Relaxed structures from a DFT study of interstitial H near the interface of Si4O5N2 on Si(001)

They can include metastable forms and reference structures, such as a clean host or a free molecule. Learned potentials proposed many of the starting structures, and made any amorphous part.

A periodic cell (H7N22O54Si154, net moment 1 μB), relaxed in r2SCAN:
237
Lattice="11.5491 0 0 0 11.5491 0 -0.5436 -0.5228 28.8671" pbc="T T T"
O 10.907 7.292 0.155
O 3.309 11.33 0.324
O 0.403 11.354 0.293
Si 10.308 11.415 0.494
Si 9.292 3.842 0.561
O 5.162 6.032 0.591
Si 4.95 11.256 0.624
Si 2.177 3.573 0.664
Si 4.577 7.539 0.653
Si 5.187 3.295 0.833
Si 9.467 7.452 1
Si 2.278 7.593 1.01
Si 1.851 11.357 1.116
Si 9.57 1.79 1.8
O 5.566 8.079 1.833
Si 5.484 5.245 2.036
Si 1.793 5.538 2.025
Si 9.566 9.582 1.958
Si 5.495 1.461 2.127
Si 1.841 1.832 2.229
Si 9.389 5.518 2.219
Si 5.547 9.669 2.281
Si 1.83 9.429 2.374
Si 7.597 1.726 3.249
Si 11.36 1.861 3.404
Si 7.405 5.611 3.409
Si 11.41 5.568 3.424
Si 7.632 9.659 3.382
Si 3.661 5.569 3.497
Si 11.353 9.46 3.51
Si 3.709 1.729 3.62
Si 3.704 9.573 3.733
Si 7.518 3.655 4.719
Si 7.521 7.616 4.694
Si 7.607 -0.056 4.805
Si 11.395 3.708 4.845
Si 11.375 7.505 4.809
Si 11.385 11.453 4.779
Si 3.723 3.692 4.899
Si 3.721 7.52 4.864
Si 3.665 -0.092 5.043
Si 9.435 3.706 6.148
Si 9.429 7.54 6.13
Si 1.696 -0.106 6.248
Si 5.687 -0.108 6.206
Si 9.5 -0.097 6.183
Si 1.77 3.687 6.212
Si 5.67 3.68 6.197
Si 1.762 7.539 6.177
Si 5.667 7.563 6.172
Si 5.681 5.631 7.536
Si 9.446 5.632 7.527
Si 1.753 9.48 7.525
Si 5.659 9.496 7.528
Si 9.477 9.488 7.497
Si 1.76 1.797 7.597
Si 5.663 1.783 7.579
Si 9.486 1.805 7.558
Si 1.776 5.625 7.555
Si -0.147 1.796 8.94
Si 3.72 1.78 8.902
Si 7.573 1.777 8.933
Si -0.16 5.627 8.901
Si 3.73 5.63 8.892
Si 7.565 5.632 8.937
Si -0.151 9.495 8.881
Si 3.705 9.509 8.853
Si 7.573 9.502 8.895
Si -0.12 7.586 10.23
Si 3.72 7.595 10.216
Si -0.12 -0.146 10.281
Si 3.712 -0.141 10.251
Si 7.57 -0.144 10.302
Si -0.135 3.705 10.287
Si 3.735 3.693 10.262
Si 7.564 3.693 10.28
Si 7.575 7.591 10.258
Si 5.609 -0.133 11.636
Si 9.515 -0.14 11.646
Si 1.815 3.679 11.626
Si 5.649 3.692 11.646
Si 9.483 3.655 11.621
Si 1.809 7.595 11.597
Si 5.632 7.615 11.59
Si 9.521 7.6 11.579
Si 1.823 -0.139 11.651
Si 9.553 5.639 12.834
Si 1.857 5.644 12.902
Si 5.654 5.684 12.907
Si 1.8 1.769 13.047
Si 5.618 1.764 13.036
Si 9.5 1.757 13.047
Si 1.843 9.493 13.028
Si 5.605 9.517 13.025
Si 9.518 9.498 13.009
Si 7.647 5.729 14.129
Si -0.09 5.558 14.178
Si 3.757 5.676 14.299
Si 7.56 9.537 14.305
Si -0.128 1.741 14.43
Si 7.55 1.704 14.383
Si 3.718 1.813 14.447
Si -0.096 9.49 14.364
Si 3.734 9.446 14.485
Si 7.598 3.803 15.431
Si -0.017 7.458 15.508
Si 7.616 7.619 15.585
Si -0.017 3.738 15.692
Si 3.743 3.817 15.749
Si -0.209 -0.199 15.822
Si 3.682 -0.137 15.789
Si 3.797 7.479 15.852
Si 7.553 0.511 16.511
Si 9.487 4.031 16.771
Si 5.78 4.445 16.759
Si 9.604 7.294 16.781
Si 5.853 6.811 16.904
Si 1.764 6.891 16.93
Si 1.723 0.164 17.049
H 1.754 1.661 17.075
Si 1.847 4.386 17.072
N 9.418 5.648 17.313
Si 5.375 -0.108 17.409
O 7.535 1.928 17.435
Si 9.654 -0.04 17.526
H 9.46 3.28 18.036
O 1.387 7.806 18.245
O 6.051 3.913 18.324
O 5.153 10.056 18.306
N 5.227 1.288 18.516
O 6.274 6.984 18.481
N 9.815 7.747 18.469
O 10.172 1.143 18.563
Si 6.542 2.399 18.598
O 1.964 3.693 18.571
O 9.428 10.283 18.558
Si 9.705 6.095 18.914
Si 1.72 -0.104 19.396
O 11.092 5.447 19.446
Si 9.326 8.982 19.505
Si 1.698 8.339 19.732
O 3.308 8.596 19.735
Si 4.289 9.88 19.698
N 3.378 -0.206 19.833
Si 4.313 1.232 19.945
Si 7.098 7.061 19.874
N 0.957 1.471 19.958
O 7.235 2.24 20.044
N 7.721 8.675 20.033
N 1.017 9.943 20.039
Si 10.785 1.33 20.067
Si 1.835 3.021 20.054
N 8.47 5.953 20.077
N 3.356 2.511 20.681
O 1.246 7.084 20.721
O 7.44 -0.307 20.834
Si 0.363 5.676 20.826
O 10.055 2.517 20.902
H 6.098 6.786 20.906
O 10.234 9.055 20.898
O 5.331 9.66 20.908
O 10.53 0.016 20.969
O 1.23 4.271 20.987
Si 6.939 9.73 21.114
Si -0.195 10.201 21.235
Si 6.918 1.177 21.253
N 5.24 1.134 21.447
Si 8.955 5.647 21.698
N 10.678 5.844 22.032
H 2.776 0.586 22.236
Si 3.776 1.651 22.198
O 8.527 4.17 22.201
Si 9.158 2.687 22.264
O 7.891 1.682 22.44
O 8.054 6.701 22.535
O 7.287 9.273 22.641
O 0.526 10.389 22.686
Si 7.199 7.809 23.329
O 5.612 7.417 23.373
O 10.079 2.459 23.566
H 1.202 4.706 23.73
Si 10.912 6.149 23.714
O 3.882 2.104 23.757
O 10.77 7.738 24.063
Si 0.978 10.904 24.185
H 7.036 4.383 24.337
N 0.822 5.454 24.297
O 3.202 8.102 24.338
O 2.482 -0.064 24.444
O 9.606 5.525 24.465
O 0.016 0.577 24.608
Si 4.679 7.517 24.691
Si 10.443 1.684 24.935
N 7.809 7.739 24.928
Si 3.543 1.045 24.991
N 0.846 9.487 25.133
N 7.075 4.948 25.174
Si 8.351 6.078 25.329
Si 10.875 8.751 25.333
O 4.897 0.282 25.441
O 4.568 6.035 25.385
O 9.763 9.918 25.414
Si 2.169 8.507 25.544
O 9.182 0.929 25.614
N 5.355 8.627 25.82
Si 1.324 5.546 25.95
O 10.987 2.794 25.965
Si 7.037 8.832 26.038
N 7.255 10.555 26.028
O 2.999 1.927 26.23
Si 5.702 5.15 26.173
O 1.781 7.075 26.202
Si 8.884 11.015 26.241
O 2.452 4.464 26.382
Si 5.923 -0.075 26.663
O 10.848 7.914 26.711
O 2.933 9.377 26.663
N 5.071 3.677 26.802
Si 3.378 3.3 27.041
N -0.015 5.257 27
N 8.845 6.149 26.951
Si 4.433 9.109 27.172
O 6.481 1.304 27.311
Si -0.408 3.618 27.34
O 6.272 6.04 27.418
Si 10.438 6.509 27.418
O 7.435 8.383 27.556
O 9.226 10.998 27.83
Si 6.062 2.76 27.932
N 5.089 10.541 27.882
Si 7.606 6.798 27.954
O 0.711 2.845 28.203
O 4.365 7.896 28.221
O 9.868 3.587 28.301
O 7.413 3.455 28.488
H 1.211 7.312 28.522
N 3.176 3.022 28.757

A periodic cell (H7N22O54Si154, charge -1), relaxed in r2SCAN:
237
Lattice="11.5491 0 0 0 11.5491 0 -0.5436 -0.5228 28.8671" pbc="T T T"
O 10.921 7.284 0.166
O 3.315 11.323 0.325
O 0.408 11.35 0.297
Si 10.312 11.411 0.498
Si 9.305 3.833 0.571
O 5.159 6.019 0.596
Si 4.957 11.247 0.625
Si 2.2 3.56 0.671
Si 4.584 7.531 0.656
Si 5.202 3.279 0.837
Si 9.479 7.444 1.008
Si 2.284 7.585 1.018
Si 1.857 11.35 1.121
Si 9.575 1.781 1.811
O 5.573 8.069 1.835
Si 5.486 5.233 2.041
Si 1.804 5.527 2.03
Si 9.569 9.576 1.962
Si 5.501 1.449 2.136
Si 1.849 1.823 2.239
Si 9.391 5.511 2.227
Si 5.551 9.661 2.285
Si 1.833 9.423 2.379
Si 7.6 1.718 3.262
Si 11.366 1.851 3.414
Si 7.406 5.602 3.417
Si 11.415 5.558 3.43
Si 7.633 9.652 3.389
Si 3.665 5.559 3.507
Si 11.355 9.453 3.516
Si 3.714 1.72 3.631
Si 3.706 9.565 3.737
Si 7.515 3.648 4.733
Si 7.519 7.608 4.704
Si 7.607 -0.066 4.818
Si 11.374 7.498 4.814
Si 11.385 11.443 4.788
Si 3.719 3.683 4.912
Si 11.392 3.699 4.854
Si 3.719 7.513 4.872
Si 3.666 11.446 5.052
Si 9.427 7.532 6.139
Si 9.5 -0.107 6.196
Si 1.762 3.677 6.224
Si 5.665 3.676 6.212
Si 9.433 3.699 6.162
Si 1.758 7.532 6.184
Si 5.663 7.559 6.182
Si 5.684 11.434 6.219
Si 1.695 11.431 6.257
Si 5.67 5.63 7.55
Si 9.438 5.627 7.54
Si 1.749 9.47 7.539
Si 5.653 9.489 7.544
Si 9.475 9.478 7.514
Si 1.75 1.783 7.606
Si 5.656 1.776 7.591
Si 9.482 1.795 7.572
Si 1.761 5.619 7.564
Si 3.708 1.77 8.912
Si 7.566 1.769 8.946
Si 3.709 5.632 8.9
Si 7.555 5.632 8.949
Si 11.379 5.627 8.919
Si -0.153 9.484 8.9
Si 3.698 9.502 8.872
Si 7.566 9.495 8.91
Si -0.153 1.78 8.956
Si 3.696 7.588 10.238
Si -0.134 -0.161 10.307
Si 7.558 -0.151 10.318
Si 3.699 -0.146 10.269
Si -0.144 3.696 10.294
Si 3.716 3.69 10.261
Si 7.553 3.69 10.285
Si -0.136 7.582 10.262
Si 7.561 7.586 10.276
Si 9.473 3.648 11.624
Si 1.805 3.683 11.636
Si 5.627 3.678 11.639
Si 1.791 7.608 11.64
Si 5.609 7.604 11.603
Si 9.502 7.62 11.612
Si 9.496 -0.153 11.671
Si 1.812 -0.141 11.676
Si 5.595 -0.144 11.655
Si 9.562 5.635 12.826
Si 1.866 5.641 12.928
Si 5.655 5.656 12.905
Si 5.609 1.766 13.04
Si 5.565 9.49 13.028
Si 1.782 1.779 13.059
Si 9.471 1.754 13.053
Si 1.79 9.511 13.087
Si 9.457 9.498 13.062
Si 7.658 5.671 14.118
Si -0.091 5.601 14.19
Si 3.781 5.651 14.325
Si 7.524 1.635 14.408
Si -0.151 1.767 14.431
Si -0.166 9.598 14.432
Si 7.471 9.551 14.377
Si 3.704 1.796 14.454
Si 3.709 9.445 14.515
Si 7.673 3.736 15.408
Si -0.031 7.521 15.507
Si 7.574 7.548 15.544
Si -0.006 3.77 15.687
Si 3.609 -0.132 15.828
Si 3.789 3.784 15.777
Si 11.152 -0.07 15.918
Si 3.814 7.455 15.878
Si 7.483 -0.225 15.958
Si 9.567 7.343 16.739
Si 9.525 4.078 16.81
Si 5.888 4.323 16.761
Si 5.873 6.714 16.93
Si 1.752 6.919 16.93
Si 1.621 0.216 17.04
Si 1.872 4.411 17.05
H 1.745 1.71 17.076
Si 5.437 -0.176 17.299
N 9.445 5.706 17.326
Si 9.283 0.269 17.61
O 8.084 1.502 17.748
H 9.516 3.35 18.09
O 6.4 3.678 18.214
O 5.204 10.001 18.238
O 1.388 7.824 18.262
N 9.757 7.88 18.41
N 5.49 1.178 18.48
O 6.307 6.934 18.5
O 10.357 1.148 18.603
Si 6.897 2.178 18.591
O 1.994 3.734 18.553
O 9.158 10.5 18.611
Si 9.746 6.221 18.905
Si 1.769 -0.037 19.378
O 11.149 5.595 19.435
Si 9.253 9.127 19.446
Si 4.335 9.911 19.626
N 3.458 -0.146 19.721
Si 1.735 8.392 19.73
O 3.344 8.636 19.696
Si 4.458 1.254 19.86
Si 7.128 7.075 19.887
N 1.05 1.528 20.014
Si 1.92 3.065 20.036
N 1.08 10.003 20.05
Si 10.875 1.384 20.104
O 7.363 2.209 20.135
N 8.533 6.013 20.082
N 7.702 8.695 20.056
N 3.476 2.548 20.601
Si 0.424 5.738 20.822
O 1.299 7.154 20.755
O 10.231 9.15 20.808
O 10.126 2.566 20.945
H 6.139 6.771 20.924
O 5.333 9.723 20.885
O 7.515 -0.324 20.972
O 10.612 0.094 21.044
O 1.305 4.334 20.958
Si 6.931 9.734 21.149
Si -0.167 10.24 21.214
Si 6.992 1.168 21.329
N 5.306 1.133 21.419
Si 9.007 5.669 21.691
N 10.729 5.86 22.037
Si 3.831 1.656 22.121
H 2.798 0.619 22.151
O 8.568 4.198 22.204
Si 9.205 2.716 22.287
O 7.939 1.712 22.524
O 8.098 6.703 22.552
O 7.237 9.247 22.677
O 0.534 10.336 22.693
Si 7.204 7.777 23.339
O 5.624 7.352 23.392
O 10.123 2.501 23.598
O 3.921 2.082 23.701
H 1.253 4.728 23.729
Si 10.942 6.146 23.721
O 10.793 7.732 24.082
Si 0.994 10.889 24.167
H 7.06 4.369 24.349
N 0.849 5.449 24.312
O 3.217 8.079 24.349
O 2.5 -0.067 24.402
O 9.639 5.519 24.478
O 0.031 0.563 24.597
Si 4.692 7.49 24.704
Si 3.567 1.043 24.942
Si 10.47 1.679 24.938
N 7.822 7.722 24.939
N 0.867 9.487 25.146
N 7.098 4.936 25.185
Si 8.377 6.067 25.334
Si 10.898 8.747 25.346
O 4.909 0.272 25.428
O 4.58 6.017 25.414
O 9.779 9.907 25.43
O 9.202 0.921 25.61
Si 2.185 8.498 25.552
N 5.371 8.612 25.822
O 11.016 2.766 25.993
Si 1.343 5.539 25.964
Si 7.053 8.821 26.039
N 7.268 10.545 26.028
O 3.022 1.932 26.181
Si 5.726 5.135 26.186
O 1.799 7.069 26.221
Si 8.896 11.011 26.242
O 2.47 4.459 26.401
Si 5.93 -0.085 26.654
O 10.87 7.91 26.727
O 2.952 9.371 26.666
N 5.092 3.662 26.807
Si 3.397 3.282 27.033
N 0.002 5.248 27.011
N 8.865 6.142 26.959
Si 4.45 9.097 27.174
O 6.492 1.29 27.308
Si -0.391 3.608 27.355
O 6.293 6.024 27.434
Si 10.456 6.503 27.429
O 7.447 8.376 27.56
O 9.231 11.001 27.835
Si 6.079 2.743 27.936
N 5.1 10.533 27.881
Si 7.625 6.791 27.96
O 0.727 2.834 28.218
O 4.378 7.883 28.223
O 9.888 3.586 28.319
O 7.433 3.437 28.486
H 1.222 7.305 28.529
N 3.194 2.992 28.75

A periodic cell (H7N22O54Si154, charge -1), relaxed in r2SCAN:
237
Lattice="11.5491 0 0 0 11.5491 0 -0.5436 -0.5228 28.8671" pbc="T T T"
O 10.905 7.285 0.154
O 3.304 11.338 0.317
O 0.401 11.361 0.29
Si 10.306 11.419 0.503
Si 9.294 3.841 0.551
O 5.151 6.033 0.589
Si 4.946 11.261 0.625
Si 2.183 3.574 0.668
Si 4.572 7.543 0.652
Si 5.183 3.292 0.83
Si 9.465 7.453 1.001
Si 2.273 7.599 1.014
Si 1.848 11.365 1.118
Si 9.568 1.797 1.802
O 5.56 8.084 1.829
Si 5.475 5.245 2.035
Si 1.793 5.541 2.028
Si 9.56 9.585 1.959
Si 5.488 1.466 2.131
Si 1.839 1.838 2.234
Si 9.389 5.515 2.213
Si 5.54 9.674 2.282
Si 1.824 9.437 2.376
Si 7.591 1.738 3.25
Si 11.356 1.872 3.41
Si 7.401 5.611 3.404
Si 11.405 5.572 3.428
Si 7.624 9.666 3.383
Si 3.656 5.575 3.505
Si 11.346 9.467 3.514
Si 3.701 1.739 3.627
Si 3.696 9.581 3.735
Si 7.506 3.663 4.73
Si 7.515 7.618 4.69
Si 11.372 -0.087 4.781
Si 7.597 -0.045 4.803
Si 11.364 7.512 4.813
Si 3.707 3.701 4.913
Si 11.386 3.716 4.859
Si 3.71 7.528 4.871
Si 3.651 -0.085 5.045
Si 9.416 7.549 6.132
Si 5.675 -0.095 6.2
Si 9.485 -0.088 6.185
Si 1.756 3.698 6.237
Si 5.655 3.693 6.21
Si 9.423 3.717 6.162
Si 1.747 7.549 6.184
Si 5.662 7.57 6.168
Si 1.679 -0.098 6.25
Si 5.667 5.647 7.545
Si 9.431 5.648 7.538
Si 1.729 9.491 7.531
Si 5.652 9.509 7.513
Si 9.459 9.5 7.501
Si 1.738 1.796 7.612
Si 5.641 1.786 7.585
Si 9.467 1.809 7.568
Si 1.76 5.645 7.579
Si 3.697 9.523 8.83
Si 3.698 1.771 8.916
Si 7.549 1.781 8.941
Si 3.72 5.657 8.912
Si 7.548 5.652 8.95
Si 11.366 5.653 8.925
Si 7.552 9.519 8.898
Si 11.371 9.508 8.895
Si 11.376 1.797 8.957
Si 3.712 7.644 10.22
Si 3.696 -0.164 10.261
Si -0.153 -0.143 10.309
Si 7.547 -0.136 10.318
Si -0.159 3.716 10.29
Si 3.7 3.698 10.254
Si 7.534 3.703 10.278
Si -0.153 7.616 10.261
Si 7.551 7.615 10.266
Si 1.788 3.69 11.627
Si 5.609 3.699 11.633
Si 9.45 3.67 11.618
Si 1.803 7.623 11.59
Si 9.476 7.644 11.61
Si 5.614 7.673 11.61
Si 1.805 -0.154 11.659
Si 5.59 -0.147 11.659
Si 9.48 -0.125 11.688
Si 9.48 5.657 12.816
Si 1.802 5.664 12.884
Si 5.559 5.706 12.858
Si 1.771 1.772 13.031
Si 5.568 1.765 13.023
Si 9.452 1.79 13.073
Si 1.82 9.488 13.067
Si 5.638 9.537 13.113
Si 9.469 9.52 13.079
Si -0.149 5.563 14.127
Si 7.54 5.756 14.054
Si 3.693 5.692 14.297
Si -0.138 1.738 14.397
Si 7.481 1.718 14.396
Si 3.675 1.833 14.438
Si -0.137 9.452 14.412
Si 3.727 9.476 14.519
Si 7.575 9.618 14.532
Si 7.362 3.843 15.308
Si 0.389 3.756 15.417
Si -0.115 7.384 15.529
Si 7.551 7.525 15.595
Si 3.653 3.831 15.742
Si -0.199 -0.18 15.806
Si 3.722 -0.086 15.815
Si 3.751 7.496 15.858
Si 7.591 -0.018 16.09
H 10.167 2.937 16.7
Si 5.639 4.442 16.784
Si 9.498 6.986 16.759
Si 8.934 3.726 16.905
Si 5.787 6.791 16.929
Si 1.714 6.871 16.898
Si 1.732 0.186 17.034
H 1.734 1.684 17.092
Si 1.838 4.402 17.09
Si 5.53 -0.046 17.348
N 9.329 5.322 17.418
Si 9.654 -0.059 17.477
O 8.108 2.718 17.949
O 1.363 7.787 18.233
O 5.298 10.094 18.229
O 5.884 3.968 18.383
N 9.75 7.563 18.405
O 9.509 10.174 18.431
N 5.548 1.308 18.519
O 6.268 6.966 18.501
O 10.16 1.078 18.575
O 1.938 3.688 18.586
Si 6.707 2.617 18.733
Si 9.685 5.944 18.951
Si 1.786 -0.099 19.366
Si 9.383 8.885 19.396
O 11.105 5.383 19.49
O 3.382 8.61 19.604
Si 4.381 9.89 19.579
N 3.487 -0.174 19.682
Si 1.771 8.322 19.691
Si 4.453 1.242 19.874
Si 7.121 7.053 19.874
N 0.983 1.446 19.973
N 7.788 8.659 19.994
N 1.133 9.937 20.044
Si 10.805 1.273 20.063
Si 1.868 2.999 20.051
N 8.455 5.895 20.126
O 7.167 2.401 20.265
N 3.421 2.477 20.62
O 1.319 7.059 20.697
O 7.489 -0.282 20.811
Si 0.412 5.658 20.839
O 10.344 8.966 20.763
O 5.395 9.653 20.817
O 10.56 -0.06 20.942
O 10.051 2.442 20.911
H 6.133 6.837 20.932
O 1.282 4.248 21.019
Si 7.001 9.736 21.052
Si -0.137 10.14 21.185
Si 6.931 1.171 21.319
N 5.255 1.05 21.45
Si 8.976 5.617 21.734
N 10.709 5.839 22.042
Si 3.774 1.584 22.132
H 2.745 0.543 22.156
O 8.575 4.135 22.246
Si 9.179 2.64 22.286
O 7.923 1.623 22.52
O 8.071 6.673 22.568
O 7.318 9.262 22.588
O 0.531 10.324 22.67
Si 7.213 7.814 23.312
O 5.622 7.437 23.366
O 10.129 2.437 23.57
O 3.867 2.052 23.694
H 1.236 4.732 23.727
Si 10.929 6.15 23.72
O 10.768 7.739 24.063
Si 0.99 10.865 24.156
H 7.048 4.388 24.331
N 0.838 5.461 24.306
O 3.207 8.094 24.34
O 2.495 -0.099 24.413
O 9.625 5.525 24.477
O 0.033 0.538 24.591
Si 4.69 7.52 24.687
Si 10.48 1.659 24.936
N 7.815 7.75 24.919
Si 3.546 1.026 24.954
N 0.855 9.469 25.132
N 7.084 4.952 25.169
Si 8.359 6.086 25.321
Si 10.881 8.744 25.337
O 4.902 0.276 25.426
O 4.58 6.035 25.374
O 9.771 9.911 25.43
O 9.211 0.923 25.623
Si 2.178 8.496 25.551
N 5.36 8.63 25.818
O 11.038 2.768 25.961
Si 1.331 5.542 25.959
Si 7.042 8.837 26.033
N 7.261 10.56 26.023
O 3.008 1.925 26.187
Si 5.71 5.148 26.168
O 1.8 7.066 26.219
Si 8.891 11.014 26.249
O 2.456 4.455 26.38
Si 5.923 -0.073 26.656
O 10.863 7.901 26.711
O 2.939 9.377 26.661
N 5.075 3.675 26.792
N 8.846 6.155 26.946
Si 3.383 3.286 27.027
N -0.014 5.247 26.999
Si 4.439 9.11 27.173
O 6.482 1.308 27.301
Si -0.403 3.604 27.335
O 6.275 6.04 27.414
Si 10.439 6.5 27.419
O 7.436 8.386 27.55
O 9.219 10.997 27.839
Si 6.06 2.759 27.931
N 5.089 10.546 27.878
Si 7.607 6.801 27.952
O 0.703 2.841 28.218
O 4.369 7.893 28.216
O 9.849 3.566 28.261
O 7.406 3.46 28.49
H 1.204 7.316 28.527
N 3.174 3.008 28.741

A periodic cell (H7N22O54Si154, charge -1), relaxed in r2SCAN:
237
Lattice="11.5491 0 0 0 11.5491 0 -0.5436 -0.5228 28.8671" pbc="T T T"
O 10.906 7.344 0.151
O 0.388 11.341 0.326
O 3.297 11.305 0.324
Si 9.298 3.842 0.544
O 5.136 6.023 0.578
Si 4.573 7.54 0.628
Si 4.943 11.25 0.616
Si 10.296 11.351 0.578
Si 2.238 3.593 0.746
Si 5.194 3.283 0.82
Si 9.463 7.456 0.998
Si 2.282 7.588 1.027
Si 1.847 11.35 1.134
Si 9.573 1.779 1.794
O 5.599 8.082 1.773
Si 5.479 5.24 2.024
Si 9.56 9.548 2.028
Si 5.492 1.453 2.121
Si 1.828 5.546 2.08
Si 9.393 5.51 2.207
Si 1.863 1.818 2.259
Si 5.551 9.657 2.269
Si 1.823 9.419 2.39
Si 7.595 1.708 3.247
Si 11.359 1.84 3.404
Si 11.407 5.545 3.432
Si 7.404 5.593 3.401
Si 7.612 9.635 3.412
Si 3.687 5.563 3.53
Si 11.357 9.424 3.547
Si 3.722 1.7 3.642
Si 3.71 9.545 3.73
Si 7.504 3.633 4.716
Si 7.503 7.587 4.708
Si 7.59 -0.072 4.818
Si 11.365 7.469 4.831
Si 11.37 11.432 4.784
Si 3.716 3.668 4.914
Si 11.378 3.679 4.85
Si 3.72 7.506 4.888
Si 3.663 11.42 5.052
Si 9.411 7.509 6.141
Si 5.661 3.647 6.207
Si 1.75 3.655 6.217
Si 9.416 3.678 6.154
Si 1.748 7.507 6.189
Si 5.657 7.535 6.195
Si 1.679 11.412 6.243
Si 5.673 11.406 6.226
Si 9.483 11.424 6.192
Si 5.659 5.594 7.542
Si 9.42 5.601 7.536
Si 1.713 9.453 7.525
Si 9.448 9.457 7.508
Si 5.636 1.748 7.591
Si 1.73 1.758 7.598
Si 9.458 1.773 7.567
Si 1.747 5.591 7.559
Si 5.633 9.462 7.553
Si 3.683 1.728 8.906
Si 7.543 1.735 8.944
Si 11.373 1.754 8.948
Si 3.698 5.584 8.881
Si 7.537 5.599 8.945
Si 11.36 5.6 8.911
Si 3.654 9.469 8.853
Si 7.548 9.465 8.913
Si 11.364 9.46 8.895
Si 3.681 3.648 10.247
Si 3.654 7.542 10.196
Si -0.17 -0.187 10.302
Si 7.529 -0.185 10.319
Si -0.169 3.669 10.284
Si 7.524 3.655 10.277
Si -0.168 7.554 10.254
Si 7.533 7.551 10.272
Si 3.661 11.357 10.263
Si 5.557 -0.191 11.646
Si 1.773 3.625 11.63
Si 9.446 3.613 11.61
Si 5.588 3.652 11.616
Si 1.767 7.518 11.614
Si 5.553 7.612 11.557
Si 9.471 7.571 11.611
Si 1.772 -0.2 11.671
Si 9.463 -0.187 11.676
Si 9.496 5.583 12.835
Si 5.532 5.668 12.823
Si 1.762 5.562 12.946
Si 5.55 1.73 13.004
Si 9.449 1.731 13.046
Si 1.822 9.412 13.031
Si 5.567 9.459 13.048
Si 1.736 1.722 13.055
Si 9.455 9.449 13.054
Si 7.514 5.733 14.011
Si -0.195 5.408 14.249
Si 7.471 1.682 14.348
Si 3.698 5.655 14.296
Si -0.112 9.386 14.344
Si -0.186 1.651 14.445
Si 3.661 1.782 14.435
Si 7.492 9.543 14.405
Si 3.698 9.45 14.522
Si 7.346 3.823 15.263
Si -0.1 7.351 15.505
Si 7.532 7.509 15.55
Si 3.623 3.789 15.731
Si 3.671 -0.11 15.848
Si -0.238 3.575 15.829
Si -0.273 11.228 15.781
Si 7.566 -0.152 15.899
Si 3.74 7.456 15.863
Si 9.104 3.867 16.712
Si 9.504 7.089 16.745
Si 5.642 4.406 16.789
Si 5.794 6.762 16.922
Si 1.695 6.873 16.938
Si 1.645 0.174 17.047
H 1.62 1.673 16.995
Si 1.728 4.353 17.072
Si 5.59 -0.074 17.263
Si 9.5 -0.026 17.305
N 9.326 5.432 17.388
O 8.29 2.789 17.699
O 1.394 7.849 18.239
O 5.379 10.084 18.181
O 6.045 3.912 18.341
N 5.726 1.301 18.409
H 10.091 1.709 18.401
N 9.779 7.642 18.386
O 9.422 10.252 18.387
O 2.081 3.693 18.549
O 6.309 6.946 18.478
Si 6.952 2.574 18.581
Si 9.736 6.013 18.924
O 10.42 2.353 19.109
Si 9.373 8.978 19.348
Si 1.892 -0.001 19.405
O 11.177 5.485 19.456
Si 4.459 9.947 19.533
N 3.616 -0.083 19.603
O 3.441 8.679 19.563
Si 1.83 8.406 19.692
Si 4.636 1.314 19.784
Si 7.161 7.048 19.855
N 7.807 8.65 19.988
N 1.245 1.53 20.143
O 7.513 2.297 20.073
Si 2.079 3.089 20.058
N 8.516 5.917 20.104
N 1.236 10.021 20.069
Si 11.088 1.623 20.37
O 10.642 0.091 20.637
N 3.652 2.583 20.576
O 1.374 7.146 20.7
O 10.351 9.117 20.699
O 7.645 -0.327 20.804
Si 0.486 5.731 20.813
O 5.444 9.725 20.797
H 6.168 6.81 20.905
O 1.427 4.359 20.96
Si 7.048 9.739 21.045
Si -0.129 10.291 21.078
Si 7.16 1.173 21.205
N 5.479 1.143 21.336
O 10.595 2.465 21.672
Si 9.028 5.642 21.711
N 10.767 5.872 22.023
H 3.041 0.539 22.078
Si 4.008 1.637 22.066
O 8.622 4.16 22.221
O 8.067 1.626 22.462
Si 9.264 2.719 22.557
O 8.108 6.69 22.551
O 7.327 9.265 22.587
O 0.433 10.51 22.607
O 5.636 7.431 23.348
Si 7.228 7.814 23.294
O 4.02 2.081 23.645
Si 10.959 6.187 23.706
H 1.218 4.715 23.757
O 9.745 2.652 24.081
O 10.801 7.775 24.053
Si 0.918 10.989 24.101
O 2.414 0.065 24.334
H 7.077 4.393 24.346
N 0.854 5.479 24.311
O 3.215 8.124 24.293
O -0.096 0.626 24.537
O 9.648 5.576 24.462
Si 4.69 7.532 24.658
Si 3.556 1.092 24.893
N 7.815 7.767 24.908
N 0.851 9.558 25.058
Si 10.44 1.708 25.167
N 7.104 4.976 25.171
Si 8.377 6.115 25.311
Si 10.894 8.796 25.316
O 4.85 0.262 25.421
O 4.587 6.052 25.361
O 9.762 9.94 25.444
Si 2.172 8.565 25.48
N 5.349 8.641 25.797
O 9.292 0.928 25.994
Si 1.341 5.597 25.963
Si 7.028 8.847 26.016
N 7.253 10.574 26.022
O 3.018 2.012 26.114
O -0.331 2.744 26.111
Si 5.722 5.172 26.159
O 1.783 7.141 26.166
O 2.468 4.529 26.433
Si 8.883 10.964 26.362
Si 5.897 -0.07 26.637
O 2.935 9.435 26.6
O 10.885 7.958 26.699
N 5.085 3.704 26.794
N 8.863 6.203 26.936
Si 3.392 3.327 27.021
N 0.007 5.307 27.022
Si 4.415 9.12 27.144
O 6.451 1.314 27.276
Si -0.362 3.675 27.418
O 6.282 6.053 27.416
Si 10.452 6.562 27.414
O 7.409 8.4 27.54
Si 6.059 2.766 27.916
Si 7.613 6.823 27.942
N 5.076 10.542 27.869
O 9.144 10.761 27.947
O 9.827 3.644 28.249
O 4.306 7.893 28.176
O 0.665 2.92 28.385
O 7.407 3.445 28.489
H 1.215 7.282 28.535
N 3.183 2.998 28.734
